Relaxed structures from a DFT study of interstitial O near the interface of amorphous Al2O3 on amorphous InGaZnO4

They can include metastable forms and reference structures, such as a clean host or a free molecule. Learned potentials proposed many of the starting structures, and made any amorphous part.

A periodic cell (Al52Ga20In20O159Zn20), relaxed in r2SCAN:
271
Lattice="11 0 0 0 11 0 0 0 25.6374" pbc="T T T"
O 7.63 9.492 0.227
O 0.304 9.884 0.315
Ga 8.34 3.779 0.431
In 2.637 3.943 0.555
Zn 6.959 0.22 0.736
Zn 3.58 0.505 0.725
O 5.795 7.236 0.765
In 0.02 6.12 1.126
In 3.648 7.527 1.094
O 1.448 7.686 1.131
In 9.44 9.057 1.081
Ga 5.743 5.329 1.175
O 9.058 5.333 1.186
O 5.877 3.18 1.253
O 3.89 5.407 1.355
O 3.387 9.772 1.628
O 3.106 2.164 1.668
O 9.139 2.648 1.666
Zn 0.041 2.869 1.672
O 0.442 0.953 1.794
Zn 1.517 9.583 1.89
O 1.008 4.457 2.145
O 5.842 0.234 2.385
O 9.713 7.533 2.546
O 8.847 10.55 2.542
Ga 5.847 2.057 2.632
O 6.455 5.523 2.939
Zn 8.535 5.816 3.036
O 4.364 7.678 3.121
Ga 10.42 0.271 3.155
Ga 2.886 1.984 3.465
O 0.459 9.695 3.526
In 4.353 9.85 3.52
Zn 8.898 2.813 3.573
O 1.125 6.682 3.696
O 7.208 2.021 3.875
O 4.634 2.639 3.93
Zn 5.043 4.65 4.03
Ga 1.383 4.84 3.96
Ga 10.806 7.939 3.981
O 2.968 0.322 4.182
In 7.478 10.884 4.24
O 1.635 2.968 4.329
O 9.409 4.493 4.301
Zn 2.943 7.078 4.293
In 6.105 7.299 4.319
O 6.107 9.359 4.505
O 10.128 1.407 4.567
O 3.244 5.139 4.57
O 8.006 6.859 5.018
Zn 1.665 10.141 5.043
O 3.023 8.794 5.149
Ga 5.732 2.363 5.552
Zn 0.112 2.905 5.638
O 6.21 4.166 5.577
O 8.836 10.064 5.636
O 10.724 8.073 5.772
O 0.866 4.861 5.874
O 6.625 0.855 6.009
In 8.315 4.942 5.992
O 5.099 6.765 6.121
In 2.791 4.01 6.374
O 4.121 2.287 6.577
In 9.847 0.496 6.718
Zn 0.329 6.477 6.737
In 8.751 8.204 6.665
O 0.915 10.703 6.738
In 3.947 8.245 6.953
Zn 2.741 0.867 7.076
O 9.707 2.615 7.06
O 1.488 2.493 7.155
O 4.186 10.343 7.335
Zn 5.661 5.336 7.378
O 9.454 6.222 7.39
O 1.819 7.593 7.587
In 6.394 10.779 7.735
O 7.44 4.417 7.827
O 7.03 8.754 7.798
Ga 0.859 9.196 7.839
O 3.983 4.476 8.035
O 8.434 0.379 8.335
O 10.147 8.874 8.445
In 8.054 2.538 8.524
Ga 4.359 2.674 8.533
O 6.03 1.869 8.602
In 0.242 3.037 8.763
Zn 8.56 5.498 9.029
O 3.302 1.128 9.088
O 4.207 8.268 9.075
Ga 3.86 10.159 9.229
O 10.929 1.033 9.318
O 5.917 6.063 9.264
O 1.944 9.697 9.327
Zn 2.235 7.526 9.56
In 6.316 8.099 9.649
O 9.472 3.819 9.66
O 5.655 10.386 9.87
Zn 1.612 0.498 10.003
O 1.663 3.867 10.02
Ga 9.98 7.89 10.029
O 8.309 7.048 10.198
In 9.352 0.164 10.332
Ga 4.667 5.24 10.3
O 0.455 6.871 10.343
O 4.505 3.373 10.383
Zn 5.993 1.34 10.513
O 7.914 1.706 10.601
O 3.165 6.331 10.75
Ga 2.858 2.98 11.204
O 9.728 9.328 11.201
O 2.133 1.36 11.624
In 1.159 5.277 11.588
In 9.133 2.991 11.688
O 3.39 9.313 11.759
Zn 7.489 6.325 11.942
Ga 4.206 7.462 11.923
O 5.889 8.423 11.905
O 5.404 5.875 11.994
O 5.13 1.217 12.198
Zn 5.028 10.3 12.245
O 10.027 0.946 12.325
O 0.004 3.498 12.31
O 8.147 4.636 12.46
O 2.773 4.165 12.596
Ga 0.797 1.237 12.851
Ga 9.776 8.924 12.998
O 8.273 7.778 13.177
Ga 2.26 9.093 13.221
O 0.526 8.251 13.299
Zn 4.315 4.905 13.429
O 0.373 5.578 13.539
O 3.234 7.305 13.451
Ga 5.93 2.026 13.59
O 7.79 2.188 13.656
Ga 6.646 8.434 13.718
O 1.441 10.727 13.758
O 5.848 3.819 14.003
O 6.258 10.207 13.975
Al 10.972 3.941 14.091
Al 7.696 4.084 14.074
O 0.48 2.177 14.398
O 9.5 10.036 14.442
Al 0.586 6.955 14.526
In 9.346 1.166 14.708
O 9.327 3.737 14.893
O 2.992 9.204 15.037
O 7.433 5.567 15.089
O 5.664 7.644 15.132
O 5.282 1.43 15.254
Al 3.593 7.485 15.271
O 4.098 5.671 15.377
O 10.138 7.307 15.434
Al 1.801 10.416 15.497
O 1.908 6.717 15.623
Al 6.17 10.936 15.579
O 2.937 3.339 15.732
O 0.634 4.216 15.865
Al 5.809 5.64 15.893
Al 9.765 9.016 15.874
Al 8.64 6.505 16.041
O 7.823 0.362 16.128
Al 1.259 2.467 16.08
Al 2.355 5.015 16.051
O 2.082 0.929 16.262
Al 4.451 2.66 16.267
O 8.159 8.303 16.29
O 0.37 9.669 16.337
O 10.429 1.938 16.651
Al 9.716 3.659 16.716
O 5.459 9.78 16.705
O 5.545 4.015 16.785
Al 6.465 8.277 16.825
O 9.261 5.337 17.19
O 6.52 6.535 17.291
O 3.863 7.675 17.26
O 7.988 2.829 17.378
Al 7.92 1.096 17.728
O 4.208 1.712 17.723
O 2.665 10.11 17.723
Al 4.163 9.315 17.824
O 2.264 5.24 17.854
O 1.534 2.586 18.035
Al 6.699 3.772 18.048
Al 0.924 9.563 18.048
Al 2.527 0.975 18.086
Al 2.718 6.864 18.356
O 10.38 3.634 18.529
O 1.268 7.856 18.516
O 6.483 0.454 18.557
Al 10.846 1.822 18.589
O 6.727 8.572 18.642
O 10.194 9.173 18.646
O 0.837 0.218 18.805
O 9.286 0.862 18.799
Al 1.162 4.226 18.863
O 7.438 4.959 19.033
Al 7.197 6.858 18.977
Al 9.376 5.102 19.119
Al 5.021 1.352 19.269
O 8.961 6.914 19.258
Al 10.644 7.555 19.357
O 5.73 3.023 19.455
O 4.567 9.406 19.623
O 0.107 5.69 19.696
Al 9.486 10.375 19.711
O 3.313 0.88 19.833
Al 6.402 9.981 19.776
O 3.6 6.681 19.903
O 0.475 1.977 20.39
O 2.03 4.133 20.441
O 6.249 6.487 20.49
O 7.992 10.19 20.525
Al 0.984 0.26 20.697
O 6.564 3.114 20.663
O 5.611 0.574 20.825
O 8.966 4.588 20.815
Al 4.936 7.734 20.775
Al 7.115 4.909 20.868
O 2.09 9.819 20.868
Al 3.772 10.511 20.942
O 0.075 7.829 21.049
Al 3.024 5.469 21.108
O 10.433 10.517 21.134
Al 0.091 6.082 21.546
O 6.159 8.904 21.465
Al 1.292 2.952 21.563
Al 1.702 8.292 21.815
Al 6.694 1.656 21.94
O 4.303 4.689 21.917
O 1.789 6.373 22.022
O 3.652 8.211 22.014
Al 7.606 9.641 22.156
O 8.358 2.295 22.413
O 1.033 0.585 22.513
O 0.098 3.834 22.543
Al 9.082 4.148 22.52
O 7.349 4.841 22.632
O 2.65 2.533 22.686
O 3.894 10.963 22.742
O 9.865 6.038 22.846
Al 10.635 10.317 22.899
O 6.97 0.095 23.011
Al 4.169 3.416 23.029
O 9.09 9.117 22.995
O 5.617 2.374 23.181
O 0.836 8.978 23.319
Al 2.494 0.868 23.355
Al 9.345 7.48 23.717
Al 4.191 7.949 23.663
O 5.138 6.542 23.797
Al 5.358 10.859 23.768
Al 6.645 5.773 23.893
Al 8.793 1.755 24.029
O 10.069 0.532 24.27
Al 0.184 3.858 24.332
O 7.684 7.185 24.269
O 5.394 9.163 24.286
O 9.38 3.576 24.377
O 4.136 3.468 24.797
O 2.865 8.071 24.775
O 2.183 0.441 24.993
Al 1.091 8.418 25.035
Al 5.743 2.606 25.113
O 1.077 5.106 25.148
O 10.348 7.634 25.184
Al 6.593 8.229 25.226
O 5.214 0.794 25.277
O 7.53 1.932 25.262
O 6.761 4.655 25.287
O 0.677 2.529 25.365
Al 0.502 0.706 25.578

A periodic cell (Al52Ga20In20O159Zn20, charge -1, net moment 1 μB), relaxed in r2SCAN:
271
Lattice="11 0 0 0 11 0 0 0 25.6374" pbc="T T T"
O 7.583 9.452 0.258
O 0.276 9.885 0.27
Ga 8.305 3.727 0.356
In 2.573 3.943 0.536
Zn 6.901 0.204 0.69
Zn 3.532 0.517 0.709
O 5.736 7.177 0.735
Ga 5.706 5.285 1.119
O 8.988 5.306 1.114
In 3.59 7.5 1.126
In 9.417 9.064 1.103
O 5.86 3.187 1.217
In 10.956 6.114 1.155
O 1.391 7.687 1.151
O 3.852 5.375 1.362
O 3.358 9.777 1.617
O 3.071 2.182 1.659
O 9.082 2.644 1.653
Zn 10.992 2.864 1.662
O 0.396 0.94 1.767
Zn 1.481 9.61 1.856
O 0.936 4.457 2.189
O 5.809 0.259 2.351
Ga 5.845 2.073 2.615
O 9.682 7.502 2.567
O 8.837 10.528 2.58
O 6.434 5.533 2.901
Zn 8.481 5.776 2.971
O 4.35 7.694 3.13
Ga 10.408 0.278 3.162
Ga 2.889 2.017 3.462
O 0.451 9.701 3.523
In 4.341 9.876 3.496
Zn 8.889 2.831 3.57
O 1.143 6.716 3.728
O 7.195 2.026 3.87
O 4.64 2.666 3.916
Zn 5.04 4.675 4.022
Ga 1.381 4.87 3.975
Ga 10.794 7.944 3.987
O 2.957 0.347 4.161
O 9.364 4.533 4.276
In 6.101 7.325 4.317
In 7.479 10.905 4.279
O 1.663 3 4.363
Zn 2.952 7.118 4.361
O 6.098 9.391 4.482
O 10.125 1.441 4.556
O 3.249 5.174 4.58
Zn 1.66 10.17 5.038
O 7.979 6.919 5.075
O 3.049 8.852 5.173
Ga 5.757 2.399 5.549
O 6.226 4.204 5.561
Zn 0.131 2.913 5.657
O 8.839 10.107 5.68
O 10.724 8.111 5.779
O 0.86 4.893 5.887
O 6.656 0.902 6.049
In 8.324 4.999 5.997
O 5.101 6.829 6.136
In 2.799 4.04 6.378
O 4.148 2.323 6.577
Zn 0.351 6.526 6.749
In 8.752 8.25 6.705
O 0.919 10.753 6.737
In 9.845 0.539 6.759
In 4.003 8.341 6.981
Zn 2.76 0.92 7.097
O 9.723 2.652 7.069
O 1.496 2.525 7.167
Zn 5.678 5.406 7.394
O 9.473 6.276 7.404
O 4.228 10.432 7.367
O 1.855 7.657 7.585
O 7.454 4.487 7.832
Ga 0.877 9.244 7.835
In 6.428 10.88 7.825
O 7.051 8.843 7.875
O 4.012 4.529 8.004
O 8.467 0.453 8.404
Ga 4.401 2.746 8.528
O 10.168 8.941 8.456
In 8.094 2.619 8.567
O 6.078 1.954 8.65
In 0.284 3.111 8.8
O 3.316 1.222 9.102
Zn 8.567 5.58 9.05
O 4.262 8.381 9.108
O 5.941 6.131 9.282
O 1.979 9.771 9.31
Ga 3.903 10.271 9.268
O 10.935 1.125 9.399
O 9.499 3.899 9.649
Zn 2.295 7.653 9.563
In 6.358 8.154 9.724
O 1.792 3.939 9.941
Zn 1.621 0.538 10.016
O 5.651 10.553 9.97
Ga 10.012 7.989 10.062
O 8.361 7.116 10.248
O 0.518 7.003 10.338
In 9.369 0.265 10.425
O 4.578 3.432 10.373
Ga 4.73 5.305 10.365
Zn 6.015 1.544 10.633
O 7.968 1.8 10.684
O 3.224 6.443 10.746
Ga 2.901 2.998 11.172
O 9.818 9.436 11.256
In 1.317 5.416 11.517
O 2.163 1.386 11.62
In 9.214 3.122 11.741
O 3.394 9.431 11.823
O 5.899 8.525 11.904
O 5.433 5.973 12.028
Ga 4.229 7.578 11.957
O 0.108 3.723 12.12
Zn 7.542 6.342 12.072
O 5.144 1.406 12.335
Zn 5.03 10.458 12.269
O 7.986 4.569 12.447
O 10.095 1.121 12.515
O 2.894 4.237 12.501
Ga 0.924 1.268 12.955
O 8.278 7.879 13.144
Ga 9.819 8.955 13.055
Ga 2.289 9.156 13.312
Zn 4.357 4.974 13.417
O 0.55 8.308 13.391
O 3.255 7.401 13.477
O 0.739 5.678 13.56
Ga 6.651 8.519 13.731
Ga 5.878 2.171 13.811
O 7.738 2.251 13.791
Al 0.264 4.036 13.902
O 1.461 10.777 13.887
O 6.245 10.299 13.965
O 1.109 2.517 14.234
O 5.87 3.98 14.248
Al 7.855 4.106 14.212
O 9.641 3.905 14.53
O 9.487 10.031 14.499
Al 0.64 7.008 14.636
In 9.241 1.12 14.703
O 7.468 5.767 14.844
O 5.646 7.729 15.101
O 3.03 9.257 15.115
O 4.127 5.711 15.322
Al 3.677 7.539 15.297
O 5.233 1.467 15.442
O 10.121 7.324 15.48
Al 1.849 10.457 15.635
Al 6.117 10.935 15.606
Al 5.856 5.397 15.715
O 1.976 6.786 15.737
O 3.03 3.354 15.913
Al 1.359 2.503 16.035
O 0.709 4.279 15.994
Al 8.507 6.608 16.006
Al 9.766 9.034 15.958
Al 2.48 5.052 16.058
O 7.751 0.393 16.158
O 10.462 1.932 16.239
O 8.012 3.606 16.255
O 8.105 8.389 16.3
O 2.161 0.976 16.393
Al 9.896 3.704 16.423
O 0.393 9.675 16.377
Al 4.465 2.642 16.596
O 5.443 9.745 16.691
Al 6.387 8.176 16.833
O 5.485 4.076 16.933
O 9.194 5.308 17.016
O 6.719 6.37 17.143
O 3.986 7.695 17.289
Al 7.044 3.866 17.712
Al 7.748 0.829 17.844
O 2.585 5.208 17.838
O 2.667 10.127 17.822
Al 4.19 9.357 17.869
O 4.183 1.747 18.129
O 1.351 2.605 18.086
Al 0.911 9.522 18.101
O 6.874 2.262 18.23
Al 2.46 0.992 18.281
O 9.832 3.334 18.322
Al 2.762 6.884 18.301
O 1.308 7.831 18.477
O 6.421 0.002 18.627
O 10.176 9.002 18.621
O 9.235 0.671 18.718
Al 10.696 1.806 18.715
Al 1.353 4.291 18.709
O 6.604 8.323 18.661
O 0.714 0.193 18.78
O 0.112 5.526 18.92
Al 7.159 6.628 18.997
O 7.432 4.738 19.197
Al 9.387 4.907 19.151
O 8.928 6.726 19.204
Al 10.668 7.307 19.226
Al 5.583 1.546 19.289
O 4.477 9.302 19.686
Al 9.475 10.208 19.694
Al 6.344 9.718 19.83
O 3.408 6.68 19.942
O 2.744 0.856 20.142
O 5.926 6.33 20.317
O 1.97 4.137 20.39
O 0.264 1.936 20.461
O 7.972 10.017 20.525
O 6.019 2.842 20.582
Al 1.036 0.198 20.672
Al 4.778 7.692 20.741
O 5.431 0.454 20.795
Al 6.118 4.623 20.864
O 9.678 4.653 20.921
O 2.017 9.61 20.873
Al 3.675 10.531 20.908
O 0.058 7.379 20.964
Al 2.935 5.448 21.118
O 10.451 10.378 21.095
Al 1.277 2.892 21.491
O 6.14 8.722 21.475
O 4.37 4.598 21.736
Al 10.983 5.711 21.786
Al 1.616 8.086 21.778
Al 6.517 1.644 21.883
O 3.578 8.037 22.06
O 1.741 6.192 22.17
Al 7.555 9.554 22.164
O 8.225 2.293 22.316
O 7.182 4.844 22.348
Al 8.847 4.125 22.399
O 1.002 0.473 22.522
O 2.666 2.464 22.602
O 0.359 3.896 22.614
O 3.837 10.864 22.759
Al 10.619 10.235 22.859
O 6.884 0.044 22.964
Al 4.121 3.373 22.992
O 9.04 9.057 23.015
O 9.765 5.903 23.099
O 5.579 2.39 23.205
Al 2.464 0.823 23.321
O 0.732 8.809 23.289
Al 4.138 7.828 23.681
Al 6.604 5.722 23.776
O 5.039 6.374 23.762
Al 9.29 7.44 23.776
Al 5.295 10.759 23.762
Al 8.722 1.714 23.925
O 10.004 0.505 24.21
O 7.593 7.143 24.23
O 9.306 3.511 24.252
Al 0.103 3.893 24.328
O 5.355 9.063 24.28
O 4.065 3.471 24.762
O 2.825 8.024 24.806
O 2.139 0.489 24.984
Al 1.04 8.371 25.03
Al 5.702 2.599 25.073
O 5.169 0.759 25.243
O 7.494 1.892 25.217
O 6.725 4.581 25.162
O 1.002 5.112 25.208
Al 6.565 8.186 25.241
O 10.264 7.637 25.255
O 0.574 2.545 25.366
Al 0.437 0.715 25.529

A periodic cell (Al52Ga20In20O159Zn20), relaxed in HSE06:
271
Lattice="11 0 0 0 11 0 0 0 25.6374" pbc="T T T"
O 7.61 9.517 0.273
O 0.309 9.935 0.27
Ga 8.333 3.809 0.366
In 2.625 3.966 0.511
Zn 6.895 0.273 0.613
O 5.728 7.205 0.641
Zn 3.633 0.537 0.701
Ga 5.715 5.323 1.132
O 9.037 5.366 1.122
In 3.611 7.536 1.075
O 1.427 7.721 1.119
In 9.445 9.106 1.111
O 5.871 3.233 1.19
In 0.004 6.152 1.153
O 3.864 5.42 1.317
O 3.1 2.219 1.624
O 9.1 2.7 1.629
Zn 0.007 2.9 1.64
O 3.381 9.763 1.554
O 0.439 0.983 1.76
Zn 1.516 9.641 1.847
O 5.645 0.324 2.145
O 0.959 4.478 2.178
O 9.727 7.542 2.549
Ga 5.832 2.082 2.566
O 8.9 10.532 2.612
O 6.434 5.578 2.896
Zn 8.507 5.812 2.978
O 4.398 7.722 3.082
Ga 10.469 0.304 3.155
Ga 2.911 2.007 3.42
In 4.406 9.898 3.403
Zn 8.86 2.809 3.549
O 0.497 9.718 3.518
O 1.167 6.712 3.694
O 7.186 1.931 3.802
O 4.655 2.66 3.894
Zn 5.066 4.675 4.035
Ga 1.412 4.861 3.956
Ga 10.843 7.959 3.964
O 2.995 0.318 4.075
O 9.299 4.512 4.274
Zn 2.987 7.11 4.273
In 6.117 7.37 4.309
O 6.192 9.435 4.323
O 1.707 2.981 4.352
In 7.617 10.909 4.354
O 10.126 1.464 4.52
O 3.263 5.166 4.57
Zn 1.738 10.146 5.014
O 7.979 6.923 5.056
O 3.099 8.812 5.148
Ga 5.726 2.346 5.527
Zn 0.115 2.872 5.627
O 6.223 4.142 5.553
O 0.856 4.844 5.837
O 10.731 8.066 5.752
O 8.915 10.121 5.775
O 6.658 0.878 6.039
In 8.275 5.002 5.972
O 5.141 6.803 6.11
In 2.787 3.963 6.32
O 4.127 2.254 6.552
Zn 0.342 6.47 6.703
In 8.786 8.214 6.691
O 0.992 10.675 6.737
In 9.946 0.471 6.93
In 3.967 8.249 6.957
Zn 2.758 0.862 7.102
O 9.733 2.569 7.102
O 1.485 2.497 7.161
O 4.238 10.337 7.345
Zn 5.648 5.343 7.384
O 9.465 6.231 7.374
O 1.848 7.577 7.587
O 7.457 4.43 7.806
O 7.07 8.774 7.825
Ga 0.915 9.176 7.848
In 6.421 10.794 7.764
O 3.975 4.449 7.961
O 8.422 0.386 8.417
In 8.055 2.557 8.536
Ga 4.367 2.683 8.521
O 10.201 8.874 8.453
O 6.039 1.891 8.624
In 0.245 3.029 8.769
Zn 8.594 5.5 9.015
O 3.316 1.133 9.082
O 4.235 8.267 9.065
O 10.938 0.981 9.237
Ga 3.892 10.155 9.224
O 5.914 6.058 9.278
O 1.988 9.697 9.332
Zn 2.263 7.506 9.569
In 6.325 8.09 9.647
O 9.48 3.809 9.663
O 5.668 10.385 9.877
Zn 1.626 0.499 9.999
O 1.615 3.893 10.04
Ga 10 7.91 10.049
O 8.335 7.049 10.199
In 9.371 0.193 10.374
O 4.471 3.397 10.365
Ga 4.7 5.251 10.363
O 0.474 6.893 10.384
Zn 6.02 1.331 10.53
O 7.933 1.738 10.628
O 3.204 6.35 10.774
Ga 2.829 3.017 11.194
O 9.734 9.339 11.224
O 2.107 1.397 11.613
In 1.14 5.296 11.635
In 9.145 3.008 11.717
O 3.402 9.313 11.807
O 5.906 8.41 11.937
O 5.427 5.872 12.03
Zn 7.53 6.337 11.97
Ga 4.223 7.47 11.96
O 5.201 1.203 12.234
O 10.08 0.963 12.269
Zn 5.039 10.292 12.296
O 10.984 3.556 12.354
O 8.146 4.631 12.489
O 2.781 4.198 12.584
Ga 0.814 1.232 12.883
Ga 9.785 8.933 13.025
O 8.286 7.79 13.204
Ga 2.267 9.082 13.263
Zn 4.351 4.863 13.442
O 0.517 8.263 13.386
O 3.25 7.32 13.481
Ga 5.995 1.992 13.637
O 0.363 5.613 13.578
O 7.857 2.181 13.71
Ga 6.66 8.42 13.773
O 1.462 10.732 13.78
O 5.879 3.782 14.034
O 6.264 10.187 14.024
Al 10.95 3.977 14.141
Al 7.709 4.097 14.11
O 0.43 2.183 14.406
O 9.492 10.035 14.473
Al 0.575 6.956 14.608
In 9.366 1.153 14.797
O 9.319 3.796 14.963
O 7.411 5.594 15.093
O 2.999 9.208 15.064
O 5.675 7.631 15.191
O 5.333 1.425 15.3
Al 3.612 7.487 15.288
O 4.125 5.661 15.36
O 10.13 7.269 15.547
Al 1.806 10.415 15.531
Al 6.188 10.916 15.626
O 2.986 3.315 15.704
O 1.938 6.719 15.653
O 0.704 4.24 15.854
Al 5.814 5.649 15.932
Al 9.749 8.999 15.909
Al 2.428 4.999 16.015
Al 1.251 2.495 16.075
Al 8.594 6.489 16.116
O 7.832 0.347 16.177
O 2.037 0.952 16.255
Al 4.499 2.678 16.29
O 8.135 8.297 16.318
O 0.352 9.678 16.34
O 10.379 1.938 16.647
O 5.467 9.764 16.738
Al 9.577 3.601 16.799
O 5.583 4.04 16.844
Al 6.454 8.248 16.898
O 9.053 5.252 17.267
O 3.889 7.677 17.253
O 7.942 2.811 17.441
O 6.563 6.483 17.366
O 4.182 1.714 17.719
O 2.651 10.15 17.669
Al 7.895 1.08 17.773
O 2.43 5.2 17.797
Al 4.127 9.326 17.796
O 1.496 2.604 18.012
Al 0.912 9.594 18.047
Al 2.502 1 18.065
Al 6.767 3.888 18.119
Al 2.677 6.866 18.287
O 10.305 3.576 18.547
O 1.33 7.952 18.515
O 6.451 0.432 18.561
Al 10.827 1.826 18.62
O 10.2 9.146 18.649
Al 1.136 4.3 18.707
O 6.707 8.553 18.69
O 0.824 0.234 18.807
O 9.275 0.831 18.818
O 0.172 5.774 19.101
Al 7.198 6.84 19.09
Al 9.429 5.141 19.17
Al 4.994 1.337 19.251
O 8.943 6.925 19.307
Al 10.687 7.497 19.308
O 5.734 3.001 19.431
O 7.415 4.93 19.363
O 4.513 9.419 19.607
Al 9.476 10.332 19.71
O 3.284 0.873 19.817
Al 6.375 9.986 19.787
O 3.479 6.747 19.881
O 1.962 4.192 20.347
O 0.46 1.958 20.419
O 5.997 6.572 20.422
O 7.975 10.18 20.523
Al 0.953 0.246 20.707
O 6.457 3.079 20.671
Al 4.797 7.853 20.713
O 5.592 0.579 20.81
O 9.691 4.792 20.936
O 2.026 9.783 20.851
Al 3.691 10.502 20.919
Al 6.236 4.909 20.977
Al 2.971 5.491 21.013
O 0.059 7.593 21.043
O 10.419 10.47 21.139
Al 1.307 3.001 21.496
O 6.099 8.946 21.458
O 4.44 4.63 21.621
Al 0.009 5.857 21.721
Al 1.633 8.209 21.79
Al 6.679 1.646 21.902
O 3.578 8.234 22.006
O 1.791 6.284 22.061
Al 7.579 9.639 22.144
O 8.329 2.373 22.342
Al 8.95 4.251 22.449
O 7.275 4.973 22.432
O 1.034 0.549 22.521
O 2.725 2.525 22.533
O 0.35 3.945 22.613
O 3.869 10.962 22.698
Al 4.189 3.438 22.927
Al 10.624 10.309 22.904
O 6.953 0.114 22.982
O 9.053 9.125 23.003
O 5.659 2.482 23.116
O 9.84 5.996 23.099
Al 2.499 0.906 23.316
O 0.775 8.918 23.299
O 5.076 6.465 23.593
Al 4.165 7.913 23.629
Al 5.329 10.825 23.697
Al 6.631 5.828 23.834
Al 9.322 7.516 23.777
Al 8.801 1.815 23.957
O 10.049 0.571 24.224
O 7.628 7.238 24.246
O 9.357 3.606 24.286
Al 0.155 3.951 24.337
O 5.376 9.141 24.253
O 4.113 3.542 24.689
O 2.846 8.044 24.751
O 2.199 0.541 24.969
Al 5.743 2.672 25.023
Al 1.07 8.428 25.029
O 5.19 0.852 25.132
O 7.524 1.974 25.19
O 6.747 4.665 25.183
O 1.062 5.15 25.212
O 10.297 7.707 25.248
Al 6.586 8.28 25.237
O 0.626 2.587 25.347
Al 0.505 0.759 25.538
